Relaxed structures: Ge/Si on Si0.64Ge0.36(001)

Each layer is strained to the substrate's lattice, and an alloy is one quasirandom cell.

Bulk Ge, strained in its (001) plane (Ge4), relaxed in r2SCAN+rVV10:
{"group": "I4_1/amd", "origin": 2, "cell": {"a": 3.896, "c": 5.754}, "sites": [["Ge", "4a", 0, 0.25, 0.875]]}

Bulk Si, strained in its (001) plane (Si4), relaxed in r2SCAN+rVV10:
{"group": "I4_1/amd", "origin": 2, "cell": {"a": 3.896, "c": 5.372}, "sites": [["Si", "4a", 0, 0.25, 0.875]]}

A superlattice of the two layers (Ge12Si12), relaxed in r2SCAN:
24
Lattice="3.8962 0 0 0 3.8962 0 0 0 33.3777" pbc="T T T"
Ge 0 0 0.702
Ge 1.948 0 2.148
Ge 1.948 1.948 3.588
Ge 0 1.948 5.028
Ge 0 0 6.469
Ge 1.948 0 7.91
Ge 1.948 1.948 9.352
Ge 0 1.948 10.792
Ge 0 0 12.233
Ge 1.948 0 13.674
Ge 1.948 1.948 15.114
Ge 0 1.948 16.561
Si 0 0 17.946
Si 1.948 0 19.281
Si 1.948 1.948 20.623
Si 0 1.948 21.965
Si 0 0 23.307
Si 1.948 0 24.649
Si 1.948 1.948 25.991
Si 0 1.948 27.333
Si 0 0 28.675
Si 1.948 0 30.016
Si 1.948 1.948 31.359
Si 0 1.948 32.693
